Relaxed point defects in CuRhO2 (R-3m)

Each is one defect in a periodic cell, named by the atoms that it adds and removes. Nearby atoms may have rearranged, and its site needn't be the most stable one. Unless it was free, the lattice is the bulk crystal's, which may come from another functional.

Cu in place of one O atom (Cu19O35Rh18, charge -2, atomic moments summing to 1 μB), loosely relaxed in r2SCAN:
72
Lattice="-3.0855 -7.1257 5.6745 -7.7138 -0.8907 -5.6745 0 -8.9071 -5.6745" pbc="T T T"
Rh -7.712 -8.624 -9.349
Rh -6.198 -10.622 -8.481
O -7.707 -11.542 -7.465
O -3.049 -8.915 -7.487
O -6.122 -8.932 -7.435
O -7.711 -6.161 -7.424
Cu -6.112 -3.699 -5.662
Cu -9.229 -14.307 -5.641
Cu -4.524 -11.637 -5.627
Cu -7.711 -11.529 -5.646
Cu -6.141 -8.98 -5.646
Cu -2.945 -8.902 -5.648
Cu -4.64 -6.199 -5.643
Cu -7.69 -6.051 -5.643
Cu -7.692 -2.073 -4.779
O -9.258 -8.928 -3.854
O -9.23 -14.266 -3.809
O -6.213 -14.24 -3.832
O -7.726 -11.585 -3.828
O -4.632 -11.595 -3.81
O -1.544 -11.595 -3.807
O -6.179 -8.908 -3.825
O -3.092 -8.919 -3.814
O -7.681 -6.194 -3.821
O -4.632 -6.238 -3.822
O -1.565 -6.238 -3.817
O -6.154 -3.572 -3.816
O -3.074 -3.586 -3.829
Rh -9.248 -7.121 -2.879
Rh -7.737 -15.152 -2.782
Rh -9.287 -12.516 -2.799
Rh -6.193 -12.476 -2.816
Rh -3.098 -12.468 -2.796
Rh -7.724 -9.806 -2.821
Rh -4.635 -9.807 -2.812
Rh -1.5 -9.736 -2.814
Rh -6.168 -7.126 -2.813
Rh -3.063 -7.139 -2.805
Rh -4.606 -4.459 -2.804
Rh -1.512 -4.499 -2.793
Rh -7.702 -4.447 -2.783
Rh -3.072 -1.799 -2.819
O -7.726 -13.363 -1.79
O -4.658 -13.372 -1.82
O -9.256 -10.71 -1.816
O -6.188 -10.694 -1.803
O -3.164 -10.73 -1.757
O -7.739 -8.012 -1.815
O -4.636 -8.031 -1.812
O -1.589 -8.034 -1.785
O -9.245 -5.351 -1.812
O -3.075 -5.362 -1.804
O -6.158 -5.347 -1.793
O -4.538 -2.718 -1.76
O -1.537 -2.692 -1.813
Cu -3.12 -15.317 -0.264
Cu -4.656 -13.368 0.028
Cu -6.164 -10.73 0.023
Cu -3.173 -10.72 0.049
Cu -4.595 -8.066 0.003
Cu -1.612 -8.121 0.002
Cu -7.826 -7.99 0.026
Cu -6.214 -5.329 0.025
Cu -3.068 -5.279 0.004
Cu -1.597 -2.793 0.018
O -4.625 -8.035 1.816
O -3.082 -5.314 1.813
O -3.092 -10.722 1.865
O -7.696 -8.017 1.862
Rh -3.086 -8.927 2.839
Rh -4.643 -6.235 2.793
O -3.086 -7.107 3.717

Cu in place of one Rh atom (Cu19O36Rh17, charge -2), loosely relaxed in r2SCAN:
72
Lattice="-3.0855 -7.1257 5.6745 -7.7138 -0.8907 -5.6745 0 -8.9071 -5.6745" pbc="T T T"
O -7.713 -9.798 -9.518
Rh -6.172 -10.691 -8.512
Rh -7.708 -8.016 -8.503
O -7.711 -11.594 -7.495
O -6.157 -8.909 -7.496
O -3.082 -8.909 -7.502
O -7.721 -6.239 -7.496
Cu -9.199 -14.272 -5.673
Cu -7.709 -11.742 -5.668
Cu -4.645 -11.565 -5.679
Cu -6.027 -8.854 -5.674
Cu -3.109 -8.88 -5.674
Cu -4.607 -6.263 -5.683
Cu -7.741 -6.207 -5.674
Cu -6.336 -3.634 -5.676
Cu -7.701 -0.904 -5.674
O -6.173 -14.255 -3.852
O -7.717 -11.628 -3.859
O -4.623 -11.578 -3.854
O -9.3 -8.889 -3.864
O -6.115 -8.886 -3.87
O -3.073 -8.901 -3.851
O -7.718 -6.238 -3.85
O -4.62 -6.233 -3.86
O -6.185 -3.567 -3.852
O -3.073 -3.57 -3.853
O -9.25 -14.261 -3.845
O -1.539 -11.579 -3.847
O -1.532 -6.237 -3.849
Rh -7.71 -15.141 -2.838
Rh -9.251 -12.465 -2.831
Rh -6.171 -12.459 -2.842
Rh -3.082 -12.475 -2.839
Cu -7.707 -9.801 -2.832
Rh -4.633 -9.801 -2.837
Rh -1.544 -9.799 -2.827
Rh -9.249 -7.141 -2.837
Rh -6.173 -7.135 -2.846
Rh -3.083 -7.125 -2.846
Rh -7.716 -4.46 -2.836
Rh -4.631 -4.458 -2.847
Rh -1.539 -4.455 -2.835
Rh -3.079 -1.782 -2.849
O -7.705 -13.361 -1.829
O -4.619 -13.36 -1.827
O -9.311 -10.718 -1.805
O -6.115 -10.716 -1.807
O -3.076 -10.699 -1.822
O -7.708 -7.973 -1.816
O -4.622 -8.011 -1.836
O -1.552 -8.01 -1.821
O -9.254 -5.347 -1.825
O -6.174 -5.342 -1.831
O -3.088 -5.343 -1.83
O -4.627 -2.674 -1.834
O -1.549 -2.68 -1.826
Cu -4.63 -13.321 -0.001
Cu -6.019 -10.772 -0.002
Cu -3.103 -10.71 0.005
Cu -4.58 -8.006 -0.01
Cu -7.731 -7.865 -0.007
Cu -1.683 -7.929 0.004
Cu -3.057 -5.38 -0.002
Cu -6.234 -5.338 -0.003
Cu -1.491 -2.696 0
O -3.082 -10.696 1.831
O -7.717 -8.008 1.821
O -4.63 -8.01 1.816
O -3.087 -5.348 1.822
Rh -3.077 -8.909 2.836
Rh -4.628 -6.235 2.834
O -3.087 -7.129 3.849

Cu in place of one Rh atom (Cu19O36Rh17, charge -1, atomic moments summing to 1 μB), loosely relaxed in r2SCAN:
72
Lattice="-3.0855 -7.1257 5.6745 -7.7138 -0.8907 -5.6745 0 -8.9071 -5.6745" pbc="T T T"
O -7.714 -9.796 -9.518
Rh -6.172 -10.69 -8.512
Rh -7.711 -8.017 -8.496
O -7.717 -11.583 -7.505
O -6.164 -8.915 -7.475
O -3.081 -8.918 -7.494
O -7.706 -6.227 -7.498
Cu -9.218 -14.257 -5.667
Cu -7.701 -11.672 -5.678
Cu -4.65 -11.567 -5.678
Cu -3.107 -8.897 -5.668
Cu -4.623 -6.264 -5.682
Cu -7.729 -6.217 -5.676
Cu -6.209 -3.554 -5.708
Cu -7.701 -0.917 -5.673
Cu -6.135 -8.927 -5.636
O -6.173 -14.272 -3.861
O -7.685 -11.637 -3.869
O -4.63 -11.585 -3.853
O -1.544 -11.573 -3.855
O -9.298 -8.851 -3.873
O -7.722 -6.231 -3.852
O -4.636 -6.246 -3.859
O -6.176 -3.559 -3.872
O -3.068 -3.569 -3.854
O -9.251 -14.259 -3.835
O -6.225 -8.948 -3.808
O -3.095 -8.904 -3.847
O -1.533 -6.24 -3.843
Rh -4.626 -4.457 -2.856
Rh -7.706 -15.15 -2.83
Rh -9.228 -12.461 -2.838
Rh -6.163 -12.482 -2.841
Rh -3.084 -12.47 -2.84
Cu -7.706 -9.799 -2.831
Rh -4.647 -9.814 -2.829
Rh -1.548 -9.795 -2.837
Rh -9.258 -7.119 -2.838
Rh -6.193 -7.14 -2.838
Rh -3.094 -7.126 -2.843
Rh -1.532 -4.453 -2.839
Rh -7.718 -4.45 -2.848
Rh -3.076 -1.788 -2.839
O -9.198 -10.655 -1.863
O -7.701 -13.37 -1.827
O -4.612 -13.372 -1.821
O -6.119 -10.752 -1.802
O -3.082 -10.69 -1.827
O -7.739 -7.957 -1.805
O -4.641 -8.022 -1.831
O -1.557 -8.012 -1.827
O -9.255 -5.328 -1.821
O -6.172 -5.342 -1.845
O -3.088 -5.341 -1.835
O -4.628 -2.678 -1.833
O -1.53 -2.679 -1.829
Cu -4.614 -13.348 0.005
Cu -6.045 -10.765 0.001
Cu -3.081 -10.699 0.002
Cu -4.597 -8.019 -0.004
Cu -7.728 -7.905 0.004
Cu -1.647 -7.938 -0.003
Cu -6.21 -5.351 -0.014
Cu -3.076 -5.36 -0.007
Cu -1.516 -2.686 -0.005
O -3.062 -10.687 1.829
O -7.711 -8.017 1.83
O -4.625 -8.022 1.825
O -3.098 -5.34 1.819
Rh -3.061 -8.896 2.829
Rh -4.631 -6.24 2.835
O -3.083 -7.124 3.848

Rh in place of one O atom (Cu18O35Rh19, charge +1, atomic moments summing to 2 μB), loosely relaxed in r2SCAN:
72
Lattice="-3.0855 -7.1257 5.6745 -7.7138 -0.8907 -5.6745 0 -8.9071 -5.6745" pbc="T T T"
Rh -6.237 -10.653 -8.608
Rh -7.726 -8.007 -8.515
O -7.717 -11.533 -7.528
O -6.212 -8.924 -7.55
O -3.092 -8.893 -7.464
O -7.712 -6.163 -7.455
Cu -9.302 -14.343 -5.657
Cu -4.694 -11.566 -5.664
Cu -7.65 -11.49 -5.687
Cu -6.224 -8.989 -5.705
Cu -9.204 -8.926 -5.692
Cu -4.647 -6.194 -5.656
Cu -6.203 -3.7 -5.666
Cu -3.107 -8.896 -5.638
Cu -7.694 -6.117 -5.645
Rh -0.516 -8.679 -4.634
O -7.707 -11.581 -3.857
O -9.243 -8.913 -3.871
O -6.182 -8.911 -3.868
O -6.168 -14.263 -3.818
O -9.252 -14.245 -3.835
O -4.648 -11.59 -3.832
O -1.569 -11.6 -3.804
O -3.142 -8.907 -3.803
O -7.711 -6.207 -3.827
O -4.633 -6.213 -3.829
O -1.581 -6.175 -3.799
O -6.197 -3.603 -3.84
O -3.102 -3.54 -3.816
Rh -9.254 -7.126 -2.86
Rh -7.72 -15.137 -2.819
Rh -9.264 -12.466 -2.84
Rh -6.185 -12.478 -2.818
Rh -3.114 -12.489 -2.808
Rh -7.711 -9.806 -2.845
Rh -4.668 -9.809 -2.818
Rh -1.564 -9.809 -2.805
Rh -6.17 -7.121 -2.843
Rh -3.113 -7.107 -2.808
Rh -7.727 -4.454 -2.803
Rh -4.649 -4.436 -2.813
Rh -1.559 -4.421 -2.789
Rh -3.097 -1.768 -2.795
O -7.735 -13.354 -1.809
O -4.648 -13.375 -1.791
O -9.26 -10.694 -1.826
O -6.2 -10.699 -1.805
O -3.173 -10.732 -1.779
O -7.687 -8.031 -1.813
O -4.651 -8.022 -1.812
O -1.544 -8.015 -1.843
O -9.284 -5.373 -1.806
O -6.175 -5.354 -1.803
O -3.108 -5.325 -1.794
O -4.669 -2.645 -1.814
O -1.529 -2.63 -1.787
Cu -9.624 -8.43 -0.4
Cu -4.651 -13.348 0.04
Cu -6.177 -10.662 0.027
Cu -3.198 -10.742 0.029
Cu -7.379 -7.974 0.02
Cu -4.681 -8.007 0.017
Cu -6.139 -5.387 0.025
Cu -3.116 -5.34 0.025
Cu -1.516 -2.617 0.042
O -3.111 -10.697 1.844
O -7.661 -7.995 1.834
O -4.641 -8.013 1.846
O -3.093 -5.357 1.843
Rh -3.088 -8.907 2.823
Rh -4.636 -6.238 2.871
O -3.058 -7.148 3.832

Rh in place of one O atom (Cu18O35Rh19, charge +3, atomic moments summing to 2 μB), loosely relaxed in r2SCAN:
72
Lattice="-3.0855 -7.1257 5.6745 -7.7138 -0.8907 -5.6745 0 -8.9071 -5.6745" pbc="T T T"
Rh -7.606 -9.726 -9.933
Rh -6.102 -10.706 -8.456
Rh -7.704 -7.918 -8.466
O -7.705 -11.521 -7.517
O -6.179 -8.893 -7.507
O -3.053 -8.903 -7.513
O -7.692 -6.084 -7.412
Cu -7.696 -11.495 -5.68
Cu -9.186 -8.912 -5.714
Cu -6.218 -8.903 -5.671
Cu -3.038 -8.906 -5.683
Cu -4.599 -6.235 -5.66
Cu -6.227 -3.496 -5.655
Cu -9.245 -14.222 -5.635
Cu -4.529 -11.657 -5.624
Cu -7.684 -6.083 -5.61
O -9.229 -8.886 -3.884
O -3.099 -8.912 -3.851
O -9.226 -14.192 -3.809
O -6.192 -14.216 -3.84
O -7.701 -11.551 -3.849
O -4.615 -11.592 -3.811
O -1.567 -11.626 -3.791
O -6.17 -8.886 -3.846
O -7.695 -6.187 -3.796
O -4.62 -6.24 -3.836
O -1.54 -6.189 -3.831
O -6.15 -3.571 -3.816
O -3.067 -3.564 -3.842
Rh -7.697 -15.12 -2.821
Rh -6.176 -12.454 -2.82
Rh -3.098 -12.485 -2.785
Rh -9.236 -12.421 -2.809
Rh -7.705 -9.776 -2.832
Rh -4.642 -9.797 -2.837
Rh -1.56 -9.803 -2.835
Rh -9.233 -7.108 -2.84
Rh -6.166 -7.109 -2.823
Rh -3.075 -7.123 -2.843
Rh -4.597 -4.461 -2.823
Rh -7.702 -4.437 -2.789
Rh -1.531 -4.434 -2.819
Rh -3.056 -1.782 -2.84
O -4.622 -8.018 -1.855
O -1.505 -8.016 -1.877
O -4.651 -13.379 -1.811
O -7.711 -13.343 -1.808
O -6.172 -10.669 -1.817
O -3.174 -10.726 -1.775
O -9.274 -10.629 -1.823
O -7.718 -8.007 -1.812
O -9.253 -5.353 -1.786
O -6.147 -5.33 -1.807
O -3.067 -5.347 -1.82
O -4.497 -2.727 -1.757
O -1.531 -2.662 -1.805
Cu -0.639 -0.94 -0.526
Cu -4.636 -13.343 0.016
Cu -6.14 -10.667 0.007
Cu -3.179 -10.724 0.032
Cu -7.71 -8.026 0.017
Cu -4.642 -8.038 -0.042
Cu -6.179 -5.304 0.014
Cu -3.065 -5.289 0.004
Cu -1.659 -2.911 0.054
O -3.072 -10.687 1.846
O -7.675 -8.012 1.85
O -4.636 -8.001 1.774
O -3.056 -5.317 1.825
Rh -3.07 -8.883 2.756
Rh -4.634 -6.209 2.786
O -3.09 -7.089 3.726

Rh in place of one O atom (Cu18O35Rh19, charge -1), loosely relaxed in r2SCAN:
72
Lattice="-3.0855 -7.1257 5.6745 -7.7138 -0.8907 -5.6745 0 -8.9071 -5.6745" pbc="T T T"
Rh -7.721 -10.253 -10.326
Rh -7.706 -8.111 -8.657
Rh -6.151 -10.744 -8.506
O -6.221 -8.956 -7.554
O -7.706 -11.616 -7.507
O -3.05 -8.951 -7.475
O -7.7 -6.282 -7.469
Cu -7.728 -11.629 -5.676
Cu -9.154 -8.897 -5.729
Cu -6.302 -8.927 -5.712
Cu -7.703 -6.29 -5.659
Cu -9.017 -14.096 -5.647
Cu -4.545 -11.682 -5.625
Cu -2.91 -8.969 -5.643
Cu -4.594 -6.268 -5.646
Cu -6.235 -3.502 -5.635
O -9.248 -8.926 -3.891
O -6.201 -8.939 -3.87
O -6.202 -14.278 -3.831
O -9.183 -14.23 -3.828
O -1.569 -11.66 -3.801
O -7.741 -11.597 -3.843
O -4.648 -11.628 -3.818
O -3.114 -8.97 -3.82
O -7.694 -6.271 -3.836
O -4.63 -6.288 -3.823
O -1.594 -6.226 -3.841
O -6.126 -3.644 -3.806
O -3.063 -3.611 -3.816
Rh -9.255 -7.16 -2.868
Rh -7.713 -15.185 -2.804
Rh -9.262 -12.497 -2.793
Rh -6.206 -12.498 -2.829
Rh -3.112 -12.504 -2.811
Rh -1.551 -9.855 -2.827
Rh -7.737 -9.819 -2.832
Rh -4.66 -9.844 -2.826
Rh -6.177 -7.172 -2.821
Rh -3.08 -7.181 -2.829
Rh -7.7 -4.495 -2.824
Rh -4.598 -4.51 -2.801
Rh -1.529 -4.5 -2.788
Rh -3.056 -1.827 -2.809
O -1.488 -8.059 -1.894
O -7.718 -13.393 -1.795
O -4.685 -13.39 -1.817
O -3.203 -10.769 -1.75
O -9.283 -10.685 -1.797
O -6.211 -10.721 -1.807
O -4.636 -8.071 -1.819
O -7.746 -8.044 -1.811
O -9.253 -5.365 -1.808
O -6.16 -5.394 -1.806
O -3.065 -5.412 -1.801
O -1.494 -2.687 -1.794
O -4.518 -2.763 -1.749
Cu -3.004 -14.731 -0.45
Cu -4.814 -13.261 0.018
Cu -6.139 -10.767 0.026
Cu -4.629 -8.057 -0.003
Cu -7.851 -8.034 0.031
Cu -6.231 -5.369 0.018
Cu -3.064 -5.385 0.01
Cu -1.479 -2.62 0.041
Cu -3.205 -10.799 0.052
O -4.63 -8.045 1.811
O -3.088 -5.363 1.82
O -3.09 -10.744 1.865
O -7.675 -8.061 1.862
Rh -3.081 -8.927 2.824
Rh -4.64 -6.274 2.813
O -3.092 -7.147 3.795

Rh in place of one O atom (Cu18O35Rh19, charge +2, atomic moments summing to 3 μB), loosely relaxed in r2SCAN:
72
Lattice="-3.0855 -7.1257 5.6745 -7.7138 -0.8907 -5.6745 0 -8.9071 -5.6745" pbc="T T T"
Rh -6.246 -10.63 -8.591
Rh -7.709 -8.048 -8.533
O -7.714 -11.539 -7.514
O -6.199 -8.907 -7.529
O -3.091 -8.891 -7.462
O -7.711 -6.204 -7.476
Cu -9.3 -14.356 -5.666
Cu -4.722 -11.575 -5.672
Cu -7.651 -11.495 -5.673
Cu -6.219 -8.969 -5.687
Cu -9.198 -8.923 -5.689
Cu -7.681 -6.166 -5.66
Cu -4.645 -6.197 -5.652
Cu -6.187 -3.651 -5.663
Cu -3.122 -8.896 -5.637
Rh -0.603 -8.718 -4.681
O -9.244 -8.917 -3.869
O -6.184 -8.91 -3.853
O -9.249 -14.259 -3.843
O -6.168 -14.258 -3.819
O -7.711 -11.582 -3.845
O -4.651 -11.59 -3.838
O -1.564 -11.596 -3.807
O -3.138 -8.913 -3.798
O -7.706 -6.207 -3.835
O -4.628 -6.214 -3.825
O -1.566 -6.196 -3.797
O -6.196 -3.573 -3.836
O -3.097 -3.539 -3.814
Rh -9.251 -7.126 -2.867
Rh -7.713 -15.133 -2.819
Rh -9.266 -12.475 -2.84
Rh -6.184 -12.476 -2.815
Rh -3.113 -12.49 -2.818
Rh -7.716 -9.808 -2.837
Rh -4.669 -9.812 -2.815
Rh -1.559 -9.82 -2.781
Rh -6.167 -7.117 -2.838
Rh -3.11 -7.111 -2.804
Rh -7.723 -4.452 -2.81
Rh -4.648 -4.431 -2.817
Rh -1.56 -4.432 -2.79
Rh -3.099 -1.769 -2.794
O -7.735 -13.354 -1.806
O -4.643 -13.372 -1.793
O -9.265 -10.699 -1.824
O -6.2 -10.698 -1.802
O -3.17 -10.731 -1.79
O -7.685 -8.028 -1.807
O -4.65 -8.022 -1.809
O -1.535 -8.024 -1.842
O -9.279 -5.371 -1.817
O -6.176 -5.347 -1.807
O -3.112 -5.33 -1.797
O -4.686 -2.639 -1.824
O -1.532 -2.637 -1.79
Cu -9.617 -8.32 -0.395
Cu -4.644 -13.35 0.039
Cu -6.172 -10.661 0.029
Cu -3.197 -10.738 0.024
Cu -7.371 -7.967 0.029
Cu -4.679 -8.007 0.02
Cu -6.142 -5.371 0.023
Cu -3.114 -5.34 0.023
Cu -1.51 -2.612 0.04
O -3.112 -10.705 1.843
O -7.669 -7.991 1.842
O -4.644 -8.015 1.849
O -3.091 -5.358 1.841
Rh -3.088 -8.914 2.825
Rh -4.637 -6.236 2.869
O -3.062 -7.149 3.819

Rh in place of one Cu atom (Cu17O36Rh19, charge +2, atomic moments summing to 2 μB), loosely relaxed in r2SCAN:
72
Lattice="-3.0855 -7.1257 5.6745 -7.7138 -0.8907 -5.6745 0 -8.9071 -5.6745" pbc="T T T"
O -7.709 -9.803 -9.414
Rh -6.17 -10.69 -8.452
Rh -7.717 -8.011 -8.463
O -7.724 -11.589 -7.457
O -6.165 -8.895 -7.464
O -3.052 -8.908 -7.518
O -7.72 -6.213 -7.492
Cu -9.355 -14.382 -5.666
Cu -4.628 -11.615 -5.676
Cu -2.891 -8.914 -5.683
Cu -7.703 -6.213 -5.668
Cu -4.666 -6.242 -5.672
Cu -6.273 -3.428 -5.668
Cu -7.708 -11.574 -5.638
Cu -6.199 -8.89 -5.648
O -6.194 -14.237 -3.851
O -4.627 -11.587 -3.853
O -9.238 -8.914 -3.86
O -3.053 -8.917 -3.851
O -4.641 -6.242 -3.852
O -3.088 -3.565 -3.858
O -9.267 -14.271 -3.825
O -7.705 -11.574 -3.816
O -1.524 -11.558 -3.842
O -6.178 -8.902 -3.828
O -1.526 -6.251 -3.844
O -7.697 -6.214 -3.845
O -6.198 -3.535 -3.828
Rh -3.083 -12.476 -2.856
Rh -4.627 -9.803 -2.85
Rh -9.254 -7.119 -2.88
Rh -3.086 -7.131 -2.854
Rh -4.634 -4.454 -2.852
Rh -3.084 -1.782 -2.853
Rh -7.717 -15.14 -2.822
Rh -9.259 -12.469 -2.827
Rh -6.167 -12.468 -2.823
Rh -7.715 -9.791 -2.82
Rh -1.547 -9.803 -2.794
Rh -6.174 -7.119 -2.824
Rh -1.543 -4.453 -2.847
Rh -7.719 -4.447 -2.818
O -3.097 -5.348 -1.858
O -7.713 -13.358 -1.817
O -4.604 -13.387 -1.846
O -9.275 -10.671 -1.831
O -6.16 -10.681 -1.822
O -3.104 -10.708 -1.83
O -7.749 -8.006 -1.824
O -4.623 -8.02 -1.846
O -1.564 -8.008 -1.814
O -9.278 -5.365 -1.832
O -6.174 -5.335 -1.821
O -4.607 -2.685 -1.823
O -1.534 -2.651 -1.849
Cu -4.529 -13.492 -0.006
Cu -6.135 -10.682 -0.002
Cu -3.098 -10.711 -0.006
Cu -7.913 -8.009 0.009
Cu -4.6 -8.03 -0.026
Cu -1.544 -8.015 0
Cu -6.172 -5.306 0.002
Cu -3.096 -5.349 -0.036
Cu -1.446 -2.541 -0.008
Rh 0 0 0
O -3.082 -10.71 1.818
O -7.75 -8.015 1.844
O -4.636 -8.026 1.79
O -3.078 -5.333 1.783
Rh -3.084 -8.912 2.789
Rh -4.631 -6.232 2.778
O -3.092 -7.12 3.739

Rh in place of one Cu atom (Cu17O36Rh19, charge +1, atomic moments summing to 1 μB), loosely relaxed in r2SCAN:
72
Lattice="-3.0855 -7.1257 5.6745 -7.7138 -0.8907 -5.6745 0 -8.9071 -5.6745" pbc="T T T"
O -7.707 -9.827 -9.415
Rh -6.167 -10.688 -8.454
Rh -7.717 -8.012 -8.47
O -7.722 -11.584 -7.457
O -6.166 -8.897 -7.466
O -3.056 -8.908 -7.516
O -7.719 -6.217 -7.496
Cu -9.35 -14.383 -5.669
Cu -4.623 -11.615 -5.675
Cu -2.884 -8.911 -5.683
Cu -7.704 -6.213 -5.672
Cu -4.667 -6.244 -5.673
Cu -6.283 -3.422 -5.665
Cu -7.705 -11.567 -5.639
Cu -6.206 -8.898 -5.649
O -6.2 -14.236 -3.853
O -4.628 -11.586 -3.852
O -9.239 -8.916 -3.859
O -3.057 -8.915 -3.851
O -4.642 -6.241 -3.854
O -3.087 -3.564 -3.857
O -9.265 -14.268 -3.828
O -7.706 -11.574 -3.818
O -1.529 -11.558 -3.84
O -6.179 -8.903 -3.83
O -7.697 -6.211 -3.848
O -1.526 -6.249 -3.848
O -6.195 -3.535 -3.828
Rh -3.084 -12.479 -2.855
Rh -9.251 -7.121 -2.88
Rh -3.086 -7.129 -2.854
Rh -4.633 -4.454 -2.85
Rh -3.082 -1.782 -2.852
Rh -7.719 -15.14 -2.822
Rh -9.258 -12.468 -2.827
Rh -6.169 -12.468 -2.824
Rh -7.715 -9.793 -2.82
Rh -4.627 -9.803 -2.848
Rh -1.55 -9.801 -2.794
Rh -6.175 -7.12 -2.825
Rh -1.544 -4.454 -2.847
Rh -7.718 -4.443 -2.819
O -3.095 -5.348 -1.856
O -7.714 -13.358 -1.817
O -4.607 -13.387 -1.846
O -9.275 -10.673 -1.826
O -6.16 -10.681 -1.82
O -3.104 -10.711 -1.826
O -7.745 -8.008 -1.823
O -4.622 -8.019 -1.845
O -1.562 -8.006 -1.815
O -9.273 -5.365 -1.834
O -6.174 -5.336 -1.822
O -4.601 -2.687 -1.821
O -1.537 -2.654 -1.846
Cu -4.519 -13.498 -0.009
Cu -6.135 -10.679 -0.001
Cu -3.096 -10.71 -0.003
Cu -7.919 -8.012 0.009
Cu -4.593 -8.023 -0.025
Cu -1.544 -8.015 0
Cu -3.098 -5.357 -0.036
Cu -6.178 -5.307 0
Cu -1.451 -2.54 -0.005
Rh 0 0.001 0
O -3.083 -10.705 1.822
O -7.746 -8.015 1.842
O -4.635 -8.025 1.791
O -3.08 -5.338 1.783
Rh -3.085 -8.91 2.795
Rh -4.635 -6.234 2.78
O -3.094 -7.095 3.74
